Relaxed structures: IrY on amorphous Al2O3

The learned potential PET-MAD made the oxide and the electrode by melting and quenching. DFT then relaxed the atoms toward forces of 0.1 eV/Å.

A periodic stack of oxide and electrode (Al58Ir26O87Y25), relaxed in r2SCAN:
196
Lattice="10.5 0 0 0 10.5 0 0 0 27.5496" pbc="T T T"
Al 2.308 6.166 0.022
O 8.662 2.381 0.178
O 4.325 10.067 0.175
O 0.628 6.561 0.321
O 6.263 6.62 0.423
O 8.677 8.246 0.362
Al 1.411 2.908 0.454
Al 8.402 10.076 0.549
Al 4.542 1.202 0.629
O 3.202 2.376 0.574
O 8.857 5.711 0.561
O 0.891 1.268 1.219
O 10.433 3.758 1.228
Al 4.976 5.66 1.187
O 1.795 9.061 1.278
Al 7.355 7.627 1.387
O 3.368 6.293 1.517
Al 10.27 5.492 1.723
O 7.025 9.324 1.747
O 9.044 0.564 1.901
Al 9.149 2.398 1.937
O 5.545 1.186 2.106
O 5.697 4.822 2.526
O 7.681 3.215 2.611
Al 0.196 0.607 2.764
O 0.954 5.952 2.944
O 7.185 6.88 3.006
Al 1.706 9.101 2.97
Al 6.284 10.266 2.979
Al 2.649 6.214 3.136
Al 7.478 4.966 3.206
Al 6.289 2.333 3.269
O 9.212 5.302 3.291
O 10.454 9.378 3.416
O 1.945 0.295 3.532
O 10.165 2.137 3.541
O 3.22 4.853 3.937
O 2.498 7.838 3.894
O 5.523 9.119 4.131
O 6.946 0.929 4.18
Al 4.912 4.693 4.151
O 4.956 2.895 4.274
Al 6.324 7.518 4.401
Al 10.489 5.734 4.452
O 6.847 4.565 4.844
O 5.03 6.402 4.842
Al 10.126 9.037 5.129
Al 10.302 2.687 5.249
Al 2.019 0.498 5.272
O 0.121 7.304 5.298
O 0.441 4.377 5.508
O 3.773 0.686 5.729
Al 1.965 7.855 5.659
Al 4.819 9.726 5.738
O 1.252 9.477 5.841
Al 7.49 0.95 5.928
Al 4.5 2.362 5.896
O 8.629 2.463 5.905
O 7.188 7.566 5.921
O 8.758 9.869 5.866
O 1.011 1.677 6.038
O 3.729 8.444 6.225
Al 7.356 3.675 6.32
O 2.477 6.26 6.322
Al 4.175 6.739 6.344
O 6.176 2.32 6.58
O 3.245 3.338 6.592
O 6.306 10.119 6.588
Al 1.891 4.601 6.86
Al 7.673 9.023 7.064
Al 6.892 6.483 7.341
O 7.515 4.874 7.583
O 5.158 6.377 7.7
Y 2.044 1.966 8.249
O 7.633 7.741 8.328
Ir 1.513 4.257 9.305
Y 3.964 6.198 9.716
Y 5.78 1.703 9.895
Y 7.742 4.996 10.066
Y 9.487 0.972 10.371
Y 7.206 8.593 10.372
Ir 3.128 0.818 10.615
Ir 9.97 3.602 10.647
Ir 3.334 3.292 10.691
Y 0.458 6.107 11.344
Ir 4.911 9.786 11.442
Ir 5.402 4.322 11.529
Ir 5.506 6.975 11.832
Ir 1.222 10.348 11.769
Ir 7.332 0.384 12.006
Ir 7.522 2.958 11.976
Ir 3.079 5.562 12.273
Ir 8.187 6.714 12.3
Y 1.302 2.717 12.539
Y 3.005 8.337 12.976
Y 9.477 9.349 13.021
Ir 9.388 4.235 13.205
Y 4.729 1.63 13.319
Y 6.289 8.879 13.956
Y 6.535 4.97 14.057
Ir 1.332 10.388 14.294
Y 8.287 1.694 14.584
Y 9.782 6.67 14.663
Y 2.728 5.35 14.998
Ir 1.898 2.119 15.306
Ir 10.385 3.556 15.422
Ir 8.494 9.447 15.812
Ir 6.053 0.594 15.916
Ir 4.425 7.623 16.029
Ir 1.031 8.495 15.996
Ir 4.229 2.847 16.115
Ir 7.082 7.124 16.144
Y 3.422 10.288 16.233
Ir 8.419 4.996 16.509
Ir 6.78 3.038 16.684
Ir 0.548 5.581 16.924
Y 10.42 0.539 16.987
Y 5.393 5.311 17.431
Y 2.054 3.481 17.761
Y 6.335 9.09 17.824
Y 9.533 7.597 17.904
Y 2.565 7.246 18.051
Ir 7.832 0.947 18.262
Y 5.259 1.964 18.693
Y 8.851 3.596 18.695
O 5.197 5.621 19.694
O 2.436 5.919 20.048
O 10.131 7.493 20.133
O 4.728 3.23 20.518
Al 7.873 0.651 20.598
O 8.212 4.92 20.566
Al 6.64 5.713 20.653
O 7.123 7.449 20.681
Al 3.848 5.094 20.903
Al 1.002 6.584 20.856
Al 8.813 7.975 21.181
O 8.069 9.57 21.623
O 0.352 5.089 21.654
Al 6.426 8.736 21.821
Al 5.807 2.984 21.865
O 5.118 9.821 21.92
O 7.29 1.904 22.032
Al 9.129 5.075 22.074
O 4.166 6.467 22.103
O 1.441 7.608 22.248
O 6.138 4.774 22.259
O 2.934 4.116 22.361
O 9.187 6.911 22.631
Al 1.353 4.633 23.035
Al 4.411 0.239 23.144
O 4.768 2.095 23.069
O 9.002 3.82 23.223
Al 2.873 7.03 23.243
O 6.466 7.625 23.186
Al 5.512 6.081 23.392
O 2.71 0.723 23.544
Al 2.957 2.638 23.503
Al 8.185 2.346 23.554
Al 0.084 7.383 23.767
O 1.247 3.099 23.856
O 1.379 6.091 24.089
O 3.197 8.616 24.195
O 0.3 9.229 24.208
O 9.486 1.401 24.43
O 4.13 6.287 24.518
Al 1.97 9.875 24.478
Al 7.48 7.596 24.689
O 7.863 9.426 24.746
O 5.172 0.26 24.776
O 6.987 2.308 24.89
O 6.724 5.942 24.919
Al 5.235 2.043 24.958
Al 9.438 10.175 24.985
Al 0.043 2.81 25.092
O 3.744 3.018 25.104
O 9.298 7.237 25.295
Al 4.231 7.75 25.427
Al 6.406 9.918 25.712
O 9.885 4.195 25.845
O 5.874 8.261 25.768
O 1.96 10.072 26.258
O 0.954 2.087 26.426
Al 6.33 5.451 26.531
O 9.744 10.264 26.745
Al 7.172 2.236 26.764
Al 3.713 3.51 26.81
O 3.126 7.566 26.784
O 5.336 2.177 26.855
O 7.232 4.056 26.888
O 7.167 0.359 26.985
Al 9.619 7.012 27.04
O 4.736 4.908 27.142
Al 0.75 0.511 27.183
O 2.201 4.433 27.246
Al 8.977 4.093 27.27
Al 2.883 9.181 27.527

A periodic stack of oxide and electrode (Al58Ir26O87Y25), relaxed in r2SCAN:
196
Lattice="10.5 0 0 0 10.5 0 0 0 26.4332" pbc="T T T"
O 9.395 0.886 0.127
O 6.655 2.497 0.312
O 1.665 9.772 0.385
O 6.27 7.54 0.468
O 1.822 1.708 0.612
Al 1.6 7.882 0.681
Al 10.316 9.93 0.838
Al 7.737 1.184 0.876
O 3.501 7.868 0.936
Al 6.377 4.243 1.148
O 4.587 3.603 1.167
O 10.184 3.107 1.391
Al 0.818 4.586 1.414
O 1.571 6.353 1.61
O 10.487 8.29 1.612
Al 2.014 0.565 1.981
O 9.809 5.351 2.143
Al 6.637 7.258 2.226
O 6.008 5.636 2.321
O 0.3 0.325 2.475
O 8.037 0.734 2.496
O 7.364 3.711 2.542
Al 3.568 3.328 2.607
Al 9.098 3.788 2.569
Al 3.878 8.245 2.617
O 2.091 4.271 2.706
Al 9.957 7.003 2.705
O 3.121 1.659 2.999
O 3.021 9.732 2.97
O 8.207 7.34 3.124
O 5.588 8.458 3.09
Al 2.075 5.955 3.234
Al 9.435 0.954 3.479
O 3.511 6.831 3.677
O 9.465 2.713 3.931
Al 6.348 4.555 3.894
O 4.585 3.892 3.98
O 0.684 6.662 4.077
Al 3.547 0.446 4.21
O 5.322 0.385 4.668
O 8.484 5.15 4.755
Al 5.791 9.166 4.771
O 6.159 6.148 4.89
Al 7.888 6.84 4.921
O 9.201 0.229 5.108
O 6.864 3.164 5.131
Al 4.476 6.621 5.222
O 2.039 3.243 5.267
Al 8.611 3.508 5.271
O 7.29 8.608 5.43
Al 3.652 3.758 5.54
O 2.727 0.123 5.716
Al 5.985 1.752 5.726
O 4.44 8.358 5.668
O 9.41 7.511 5.796
Al 0.502 6.737 5.864
Al 8.889 9.181 6
O 3.692 5.405 6.189
O 4.404 2.323 6.343
O 9.628 2.744 6.557
Al 0.893 3.393 6.552
O 0.718 5.178 6.697
O 1.698 7.809 6.669
Al 8.954 1.075 6.786
Al 3.057 9.083 6.791
O 7.152 1.079 6.871
Al 3.076 1.232 7.16
O 9.49 10.015 7.467
O 1.808 2.424 7.745
Y 2.336 5.933 8.171
Y 6.125 0.611 8.959
Y 0.578 9.066 8.977
Ir 3.412 10.162 8.993
Y 8.211 4.897 9.659
Ir 5.277 5.31 9.877
Y 5.073 7.976 9.881
Y 2.279 2.267 9.984
Ir 0.205 6.544 10.148
Ir 8.479 7.828 10.075
Ir 2.616 4.982 10.636
Ir 4.625 0.476 11.258
Y 8.746 1.191 11.281
Ir 6.994 9.534 11.309
Ir 2.291 9.824 11.377
Y 5.513 3.332 11.595
Ir 2.098 7.403 11.717
Ir 4.31 6.237 12.12
Y 0.363 4.367 12.226
Y 7.151 6.485 12.242
Ir 0.815 1.147 12.304
Y 9.982 8.446 12.315
Ir 8.121 3.772 12.365
Ir 6.316 1.015 13.173
Y 4.724 8.732 13.375
Y 3.523 1.612 13.748
Ir 7.9 9.584 13.957
Ir 1.039 2.625 14.448
Y 8.879 1.881 14.576
Y 4.705 5.149 14.694
Y 1.904 6.941 14.702
Ir 6.998 7.333 14.821
Y 0.821 10.239 14.808
Ir 6.369 2.934 14.961
Y 8.624 5.123 15.16
Ir 9.712 7.867 15.163
Y 6.125 0.303 16.041
Ir 4.739 7.716 16.073
Ir 2.149 4.183 16.25
Ir 3.147 9.561 16.299
Ir 2.647 1.624 16.433
Ir 8.939 10.216 16.437
Ir 0.447 5.899 16.867
Ir 6.393 5.334 16.979
Ir 7.691 2.761 17.284
Y 7.572 7.89 17.364
Y 4.769 3.087 17.681
Y 0.622 8.564 17.661
Y 0.077 1.716 17.835
Y 3.491 6.089 17.905
Al 2.942 0.114 18.573
Y 8.768 4.89 18.571
O 1.246 10.273 19.157
O 7.039 8.452 19.434
O 3.762 1.61 19.496
O 6.629 0.653 19.6
Al 7.825 2.061 19.683
O 3.976 4.204 19.711
O 1.1 2.367 19.834
O 9.191 0.845 19.933
O 4.057 9.681 19.86
Al 7.912 9.908 19.951
Al 6.708 6.854 20.155
Al 5.022 0.606 20.281
Al 2.78 2.93 20.309
O 4.804 6.851 20.321
Al 0.074 10.376 20.429
O 9.535 8.889 20.476
O 9.212 4.148 20.581
Al 0.253 3.444 20.928
Al 4.878 5.135 20.887
O 6.631 5.067 20.88
Al 3.853 8.272 20.891
O 1.718 4.422 21.097
O 2.166 8.078 21.192
O 7.598 2.387 21.581
O 7.604 9.911 21.812
O 5.314 1.081 21.905
Al 7.833 4.164 21.944
O 7.318 7.344 21.878
Al 8.7 8.468 22.006
O 3.248 2.684 22.15
O 0.582 10.382 22.137
O 0.129 2.639 22.54
Al 2.667 4.311 22.54
O 4.708 8.635 22.483
Al 1.149 8.652 22.459
Al 7.105 0.962 22.624
O 4.234 5.146 22.567
O 9.112 4.805 23.094
Al 6.253 7.985 23.15
O 10.069 7.984 23.064
Al 10.448 1.062 23.333
Al 4.41 1.785 23.281
O 6.8 4.27 23.574
O 8.745 0.67 23.746
Al 10.472 3.94 23.728
Al 3.625 9.303 23.745
O 1.552 4.789 23.798
O 2.073 8.668 23.894
O 3.324 0.527 24.027
O 6.007 0.94 24.142
Al 5.195 4.927 24.139
O 5.864 6.685 24.34
O 7.439 8.625 24.348
O 4.519 3.205 24.603
Al 8.19 4.603 24.73
O 0.877 1.363 24.806
Al 10.11 7.564 24.826
O 4.668 8.934 25.139
Al 8.371 10.059 25.098
O 9.563 3.438 25.162
O 8.837 6.38 25.165
Al 2.08 5.484 25.366
O 3.818 5.863 25.381
Al 7.22 6.943 25.518
Al 5.525 10.449 25.522
Al 2.379 0.711 25.646
O 1.106 6.981 25.607
O 9.707 9.057 25.693
Al 4.608 7.365 26.035
O 6.96 5.063 26.082
Al 4.925 2.53 26.224
O 4.254 0.901 26.348
Al 0.175 2.363 26.28
O 1.398 4.189 26.272
O 7.073 10.335 26.335

A periodic stack of oxide and electrode (Al58Ir26O87Y25), relaxed in r2SCAN:
196
Lattice="10.5 0 0 0 10.5 0 0 0 28.003" pbc="T T T"
O 8.372 8.67 0.092
O 0.626 1 0.308
O 6.12 0.315 0.355
O 8.267 2.167 0.504
O 5.765 7.724 0.482
Al 6.503 6.172 0.728
Al 6.703 9.163 0.757
Al 9.48 7.485 0.853
Al 9.808 1.742 1.205
Al 2.118 1.732 1.315
Al 3.449 6.357 1.309
O 4.99 5.319 1.392
Al 1.997 9.069 1.515
O 8.027 6.682 1.707
Al 7.124 1.204 1.776
O 0.496 8.014 1.782
O 3.098 3.093 2.003
O 5.998 2.476 2.188
O 2.294 0.177 2.28
Al 4.799 3.683 2.292
O 3.261 7.974 2.262
O 0.594 2.381 2.398
O 2.181 5.575 2.38
O 7.014 9.867 2.382
O 8.869 1.145 2.614
Al 1.073 6.795 3.064
Al 2.394 3.951 3.439
O 10.014 6.075 3.426
Al 8.262 6.393 3.393
Al 10.083 1.643 3.756
O 4.173 4.419 3.851
Al 2.271 0.594 4.015
O 7.938 4.782 4.085
Al 3.642 8.187 4.096
Al 6.989 9.398 4.075
O 1.728 7.727 4.413
O 8.036 7.854 4.367
O 5.492 8.461 4.377
O 2.677 2.259 4.453
O 0.559 0.373 4.581
Al 9.852 4.729 4.592
O 1.216 4.652 4.71
O 3.33 9.889 4.726
O 9.797 2.934 4.884
O 7.355 0.261 5.099
Al 4.433 5.199 5.386
O 3.952 6.897 5.387
O 5.481 2.523 5.693
Al 7.468 4.615 5.832
Al 3.785 2.474 5.868
Al 5.532 7.646 6.013
O 6.02 5.641 6.059
O 8.963 5.726 6.084
Al 8.558 7.521 6.074
Al 1.247 7.721 6.149
Al 6.792 1.497 6.218
O 10.046 8.458 6.216
Al 0.209 10.143 6.22
O 3.343 4.182 6.426
Al 1.604 4.717 6.473
Al 3.394 9.989 6.523
O 7.921 3.017 6.62
Al 9.684 2.601 6.658
O 1.76 9.335 6.784
O 3.186 1.177 6.913
O 7.082 8.108 6.889
O 10.168 0.991 7.146
O 1.533 6.319 7.067
O 4.718 8.971 7.075
O 0.544 3.56 7.27
O 6.536 0.651 7.755
Al 6.263 9.399 8.1
Y 1.763 2.024 8.514
Y 4.008 5.368 9.208
Y 6.238 1.521 9.918
Ir 3.815 2.857 10.197
Y 3.529 9.178 10.299
Y 10.204 9.925 10.604
Ir 1.892 1.153 11.014
Ir 5.595 5.087 11.357
Y 10.317 5.618 11.364
Y 6.844 8.553 11.447
Ir 8.305 1.106 11.699
Ir 3.847 6.899 11.806
Ir 10.437 2.29 11.879
Ir 4.179 0.709 12.067
Y 2.882 4.128 12.311
Ir 7.744 6.074 12.251
Ir 1.836 9.064 12.435
Ir 5.456 2.89 12.591
Ir 9.8 8.055 12.577
Ir 6.434 0.44 13.174
Y 7.996 3.449 13.329
Ir 1.614 6.509 13.257
Ir 0.361 3.971 13.703
Y 1.77 1.192 13.943
Y 4.371 9.003 13.912
Y 5.655 5.893 14.138
Ir 7.14 8.305 14.176
Y 9.117 10.252 14.174
Y 9.312 6.367 14.711
Y 4.933 2.446 15.264
Y 1.322 8.459 15.276
Ir 6.356 0.034 15.777
Y 2.206 5.072 15.765
Ir 0.427 0.413 16.357
Y 9.961 3.167 16.366
Ir 3.977 10.086 16.616
Ir 7.095 2.741 16.837
Ir 7.889 5.328 16.803
Ir 4.87 5.648 16.833
Ir 9.475 8.35 16.752
Ir 2.585 1.603 16.897
Ir 3.499 7.702 16.992
Y 6.611 8.03 17.026
Y 8.493 0.439 17.656
Ir 3.954 3.499 17.86
Ir 1.367 3.872 18.182
Y 9.972 6.118 18.445
Y 1.658 9.446 18.417
Y 5.251 1.194 18.506
Y 6.404 4.605 18.913
Y 2.917 5.875 19.05
O 8.796 1.031 19.887
Al 8.087 9.897 20.477
O 6.498 3.076 20.664
O 9.482 6.315 20.793
O 2.158 9.597 20.814
O 9.914 9.383 20.87
Al 7.914 2.067 20.954
O 6.688 5.859 21.073
O 4.418 1.27 21.228
O 3.007 6.509 21.232
O 4.96 8.736 21.387
O 1.014 1.724 21.454
Al 8.293 5.211 21.539
Al 3.172 8.29 21.495
Al 0.703 10.385 21.505
O 7.109 0.563 21.642
Al 5.08 2.958 21.647
O 8.957 3.451 21.629
Al 2.774 1.875 21.725
O 3.356 3.604 21.69
Al 6.298 7.496 21.694
Al 9.501 7.855 21.68
O 7.803 8.405 21.724
Al 5.482 10.424 21.924
Al 0.114 3.133 22.271
Al 2.683 5.149 22.331
O 0.906 4.786 22.628
O 0.063 7.578 23.157
O 0.665 10.16 23.239
O 8.506 5.742 23.251
O 2.883 8.181 23.254
O 5.306 2.851 23.405
O 2.812 1.424 23.452
O 5.896 7.287 23.464
Al 10.291 5.893 23.61
O 5.145 10.469 23.629
O 3.71 5.484 23.802
O 0.162 2.539 23.942
Al 4.172 7.223 24.081
Al 1.295 8.639 24.152
Al 1.306 0.956 24.299
Al 4.386 1.519 24.361
Al 7.177 6.361 24.388
Al 4.851 4.203 24.542
O 6.2 5.115 25.028
O 10.43 5.3 25.248
Al 5.433 9.657 25.217
O 3.775 3.046 25.346
O 1.935 9.921 25.33
O 1.626 7.345 25.513
Al 0.11 3.397 25.574
O 4.311 8.228 25.567
O 8.283 6.985 25.664
O 7.029 9.39 25.676
O 4.682 0.604 25.908
O 1.193 1.744 25.956
O 10.013 9.603 26.181
Al 8.494 8.773 26.278
O 9.025 3.665 26.367
Al 2.584 2.767 26.575
Al 8.931 5.528 26.563
Al 2.794 8.228 26.563
O 1.5 4.154 26.689
Al 1.234 5.979 26.678
Al 0.921 10.439 26.819
O 5.976 2.809 27.04
Al 5.078 1.405 27.435
Al 7.555 3.331 27.375
O 10.168 6.342 27.634
O 7.501 5.129 27.684
O 2.701 6.673 27.69
O 2.111 9.338 27.788
O 3.285 1.788 27.865

A periodic stack of oxide and electrode (Al58Ir26O87Y25), relaxed in r2SCAN:
196
Lattice="10.5 0 0 0 10.5 0 0 0 26.5217" pbc="T T T"
O 8.164 2.379 0.148
O 5.465 2.516 0.253
O 8.4 10.227 0.299
Al 5.238 4.449 0.392
O 6.178 5.979 0.591
Al 7.949 6.396 0.608
O 3.438 4.398 0.738
Al 2.493 6.794 0.827
O 0.973 5.559 0.926
O 4.137 7.83 1.003
Al 3.207 9.399 1.067
O 4.489 0.19 1.215
Al 6.835 2.432 1.319
O 1.787 8.352 1.366
Al 0.739 1.178 1.472
O 7.448 7.935 1.576
O 1.676 2.557 1.819
Al 5.707 7.464 1.772
Al 8.396 0.104 1.997
O 6.426 3.928 2.068
Al 2.24 4.254 2.204
O 8.698 5.992 2.236
O 1.957 0.053 2.308
O 6.889 1 2.329
Al 10.44 5.828 2.363
O 2.773 6.009 2.447
O 9.799 1.128 2.46
Al 5.355 0.173 2.769
O 0.001 7.488 2.961
Al 8.666 7.801 2.984
Al 1.389 8.665 3.094
O 5.667 8.983 3.117
O 5.369 6.321 3.233
O 8.903 9.547 3.228
Al 2.545 1.653 3.294
O 0.735 4.698 3.432
O 3.178 3.353 3.464
Al 6.409 4.885 3.534
Al 3.671 6.555 3.801
O 4.192 0.932 3.862
O 2.943 8.179 4.035
Al 10.113 0.296 4.148
O 1.158 1.44 4.479
O 7.824 7.723 4.625
O 0.635 9.334 4.633
O 5.497 3.903 4.782
O 7.663 5.105 4.786
Al 6.364 8.787 4.764
Al 3.761 3.82 5.026
Al 1.097 5.127 5.101
O 2.968 5.457 5.08
O 6.343 0.038 5.28
O 9.043 0.582 5.523
O 10.434 6.468 5.574
Al 4.662 0.992 5.657
Al 3.467 8.649 5.716
Al 8.463 6.417 5.764
O 5.111 7.933 5.756
O 3.344 2.364 5.962
Al 0.563 8.127 5.964
Al 1.52 2.099 6.09
Al 6.678 4.252 6.118
O 1.147 3.842 6.294
Al 7.408 1.133 6.445
O 3.664 10.231 6.4
O 7.859 2.925 6.498
O 2.173 7.911 6.637
Al 9.738 0.023 7.057
O 5.678 1.578 7.106
O 0.649 1.098 7.277
O 10.153 8.815 7.304
Y 5.827 6.974 7.784
O 8.268 0.481 7.922
Al 8.569 3.885 7.91
Y 4.28 0.394 8.54
Y 1.861 4.605 8.485
Y 9.315 7.052 8.93
Y 2.311 8.286 8.889
Y 5.506 3.518 9.011
Y 0.532 1.542 9.531
Ir 4.065 6.032 9.678
Y 7.477 0.458 10.04
Ir 2.976 2.508 10.046
Ir 5.168 8.675 10.016
Ir 8.447 3.864 10.223
Ir 1.265 6.46 10.516
Ir 7.608 8.354 10.818
Ir 2.788 10.307 10.884
Ir 0.591 3.981 10.985
Y 6.57 5.906 11.11
Ir 4.976 1.446 11.325
Ir 9.467 6.076 11.61
Ir 9.308 1.736 11.704
Ir 3.174 7.792 11.704
Y 10.447 9.23 11.653
Ir 6.725 3.013 11.928
Y 3.51 4.451 11.947
Y 1.629 1.783 12.738
Y 5.124 9.529 12.95
Ir 4.696 6.633 13.348
Y 9.242 3.979 13.442
Ir 1.994 9.459 13.441
Y 8.093 7.414 13.624
Y 1.402 6.592 13.679
Ir 6.26 4.686 13.75
Y 8.504 0.468 14.088
Y 5.152 2.247 14.634
Ir 3.537 4.655 14.79
Ir 1.124 3.858 14.937
Ir 10.431 8.797 14.938
Ir 0.804 0.991 15.197
Ir 5.818 9.969 15.673
Ir 7.494 4.242 15.865
Y 5.747 6.849 16.003
Y 2.954 9.753 15.987
Ir 7.98 8.697 16.1
Ir 9.709 2.923 16.427
Ir 7.465 1.613 16.511
Y 9.62 6.039 16.532
Y 2.359 2.721 16.97
Y 9.895 0.046 17.226
Ir 4.596 1.135 17.384
Y 5.997 3.413 18.109
O 9.875 5.52 18.617
Y 6.749 10.379 18.554
Al 9.288 3.797 18.717
O 10.494 10.447 19.402
Al 3.696 1.08 19.732
O 7.811 3.994 19.816
O 1.354 7.561 19.816
O 2.813 10.013 19.824
O 10.305 2.749 20
Al 10.322 6.533 19.978
Al 1.196 9.316 20.019
O 7.875 1.301 20.102
Al 9.603 1.128 20.345
O 5.417 2.838 20.264
O 9.283 7.923 20.345
O 2.733 2.664 20.499
O 1.344 5.226 20.563
O 6.692 6.671 20.648
Al 1.191 3.489 20.785
O 3.954 5.343 20.785
Al 2.513 6.568 20.878
Al 7.031 2.702 21.015
Al 4.128 3.629 21.14
O 3.868 7.807 21.065
Al 7.797 5.319 21.251
O 9.567 5.476 21.309
Al 7.891 7.898 21.378
Al 5.106 6.581 21.481
O 4.243 0.504 21.622
Al 3.346 9.441 21.604
O 7.224 9.403 21.823
O 1.485 9.525 21.774
O 9.632 0.55 22.073
O 6.925 4.121 22.171
O 6.807 1.559 22.512
O 0.811 3.71 22.516
Al 0.394 5.48 22.486
O 1.687 6.74 22.604
Al 7.928 0.206 22.678
O 8.015 6.802 22.748
O 4.538 3.161 22.812
Al 5.07 1.458 22.876
Al 0.53 10.345 22.942
O 5.211 6.093 23.103
O 3.484 8.812 23.444
Al 5.717 4.535 23.634
O 1.282 1.254 23.745
Al 0.631 2.868 24.015
Al 2.005 7.862 24.005
O 10.145 5.736 24.098
Al 8.39 6.208 24.296
O 0.953 9.334 24.347
O 8.387 10.396 24.404
O 4.905 0.693 24.477
O 9.514 2.556 24.645
O 7.34 4.705 24.643
Al 4.542 9.429 24.688
O 1.423 4.008 25.146
O 4.679 4.292 25.15
Al 1.756 0.377 25.25
O 5.985 8.959 25.436
Al 8.495 3.72 25.534
O 1.929 6.815 25.504
O 8.298 7.428 25.605
Al 7.678 9.111 25.595
Al 9.09 1.024 25.707
Al 3.083 3.656 25.672
Al 0.528 5.523 25.69
O 2.896 1.886 25.777
O 3.131 9.858 25.844
Al 4.457 1.185 26.2
O 0.345 0.8 26.316
O 9.204 5.126 26.321

A periodic stack of oxide and electrode (Al58Ir26O87Y25), relaxed in r2SCAN:
196
Lattice="10.5 0 0 0 10.5 0 0 0 25.5391" pbc="T T T"
Al 9.812 3.227 0.308
O 6.768 5.839 0.603
O 1.672 5.914 0.584
Al 0.023 6.268 0.708
O 8.922 1.773 0.961
O 1.097 3.08 1.017
O 3.883 4.458 1.121
O 4.243 1.549 1.189
Al 7.119 1.66 1.237
O 6.356 3.285 1.179
O 9.669 4.793 1.282
O 2.211 9.381 1.375
O 6.451 0.031 1.508
Al 9.727 0.277 1.531
Al 4.696 10.215 1.512
Al 7.034 8.86 1.722
Al 4.734 3.092 1.893
Al 2.611 5.392 1.93
O 10.469 7.621 1.926
O 5.273 8.412 1.898
O 0.651 0.887 2.276
Al 6.756 5.821 2.396
Al 1.576 8.153 2.454
O 7.602 7.374 2.632
O 8.62 9.684 2.556
O 2.856 7.001 2.73
Al 1.222 2.71 2.757
Al 2.15 0.135 2.914
Al 9.357 4.514 3.006
O 7.436 1.796 3.072
O 3.914 10.268 3.128
O 7.635 4.511 3.185
Al 4.509 7.47 3.203
Al 9.219 7.661 3.225
O 1.978 4.438 3.313
O 5.27 5.881 3.317
O 10.186 3.093 3.597
O 5.126 3.22 3.598
O 2.383 1.751 3.69
O 9.725 5.989 3.774
O 1.323 9.276 3.85
Al 7.859 0.319 3.947
Al 6.94 3.179 4.183
O 4.638 8.317 4.747
Al 4.736 10.106 4.708
O 9.478 0.347 4.766
Al 4.665 4.519 4.784
O 6.427 10.454 4.809
O 9.567 8.077 4.914
Al 9.82 2.089 5.037
Al 2.107 4.908 5.142
Al 0.093 9.474 5.202
O 3.575 5.918 5.286
Al 2.587 1.872 5.448
O 8.18 2.573 5.396
Al 9.796 6.346 5.512
O 3.2 3.528 5.616
O 6.192 4.199 5.615
O 3.624 0.447 5.855
O 0.846 1.953 5.917
O 0.775 5.577 5.996
Al 4.308 7.303 6.171
O 8.547 5.727 6.508
O 0.526 9.43 6.857
Al 6.88 5.262 7.001
O 5.653 6.58 6.996
Y 6.873 2.032 7.237
O 3.437 8.339 7.269
Al 3.844 10.144 7.667
Y 0.167 0.926 7.882
Y 9.58 4.803 8.436
Y 1.552 8.356 8.589
Ir 5.537 0.521 9.129
Y 3.704 2.835 9.052
Ir 6.908 4.173 9.217
Y 5.087 6.333 9.24
Y 7.573 9.032 9.283
Ir 8.296 1.415 9.399
Ir 2.335 0.441 9.496
Ir 0.619 2.553 9.979
Ir 7.948 6.33 10.13
Ir 10.262 7.338 10.594
Ir 5.926 2.498 10.797
Y 1.407 5.067 10.973
Y 4.199 9.541 11.13
Y 10.213 10.265 11.213
Ir 4.309 4.328 11.404
Ir 7.031 0.286 11.495
Ir 3.599 6.775 11.617
Y 8.78 3.174 11.715
Ir 8.262 8.399 12.045
Y 2.441 2 12.183
Ir 1.672 8.281 12.153
Y 6.55 6.097 12.501
Y 10.005 6.51 13.544
Ir 8.356 0.169 13.595
Ir 0.36 3.618 13.628
Y 5.857 2.341 13.751
Ir 3.202 10.096 13.807
Y 2.872 4.762 14.041
Y 5.964 9.337 14.013
Ir 4.417 7.176 14.085
Ir 8.115 4.3 14.26
Ir 1.804 7.772 14.707
Y 0.573 10.457 14.721
Ir 2.712 2.01 14.934
Ir 9.072 2.047 14.979
Ir 5.639 4.898 15.067
Ir 8.703 8.489 15.152
Ir 4.889 0.761 15.884
Ir 3.423 6.158 16.315
Ir 9.1 5.466 16.377
Y 0.585 3.531 16.527
Y 6.704 6.869 16.462
Y 3.574 8.921 16.529
Y 7.748 0.064 16.614
Y 3.984 3.264 16.891
Y 7.347 3.269 16.945
Y 0.133 7.539 17.057
O 2.28 3.652 18.405
Al 2.727 5.547 18.489
O 8.135 1.704 18.633
Al 8.98 4.926 18.7
O 3.612 8.914 18.776
O 6.557 7.004 18.89
O 6.739 9.703 19.01
O 7.208 4.375 19.057
O 10.19 3.491 19.24
O 9.518 8.204 19.241
Al 7.737 8.201 19.38
Al 4.914 9.956 19.358
O 1.695 6.872 19.458
Al 5.911 5.491 19.556
Al 7.094 0.817 19.693
O 0.568 1.203 19.681
O 4.087 5.321 19.747
Al 1.549 2.824 19.751
Al 9.45 1.896 19.903
O 5.423 1.108 20.208
O 9.587 5.707 20.224
Al 0.084 7.171 20.216
Al 3.005 8.103 20.272
O 8.477 0.46 20.762
O 2.674 1.619 20.765
O 1.645 9.108 20.919
Al 1.425 0.371 20.955
O 1.644 4.221 20.991
O 4.473 9.296 21.003
Al 10.346 4.359 21.114
O 7.577 8.247 21.187
Al 4.276 1.829 21.41
O 6.188 5.605 21.412
O 9.725 2.728 21.495
Al 3.224 5.045 21.471
O 3.283 6.941 21.621
O 4.461 3.551 21.699
O 0.13 7.236 22.037
Al 8.269 9.726 21.98
Al 6.584 7.152 22.128
Al 5.974 4.116 22.395
O 7.192 2.87 22.494
O 0.69 0.105 22.561
Al 0.885 8.776 22.571
Al 5.113 9.724 22.568
O 9.694 4.805 22.758
O 6.782 10.266 22.753
O 4.485 0.896 22.951
Al 9.076 3.091 23.125
Al 9.397 6.459 23.174
O 5.351 8.011 23.159
O 9.338 8.991 23.168
O 3.103 5.287 23.324
Al 7.108 1.357 23.442
Al 3.516 7.075 23.425
O 7.574 6.673 23.508
O 8.832 1.231 23.551
O 2.232 8.458 23.827
Al 10.448 0.718 24.081
O 5.665 4.402 24.121
O 0.194 2.623 24.296
O 3.424 2.879 24.596
Al 4.501 1.385 24.827
O 8.435 3.715 24.768
Al 3.973 4.733 24.783
O 9.822 7.031 24.833
O 1.668 0.678 24.878
O 6.292 1.556 24.943
O 4.47 6.602 24.932
Al 6.233 7.094 24.892
Al 8.982 8.625 24.85
Al 1.815 2.43 25.082
Al 2.493 9.646 25.184
O 4.203 10.085 25.245
Al 6.9 4.255 25.364
O 7.364 8.421 25.536
O 9.899 9.995 25.483
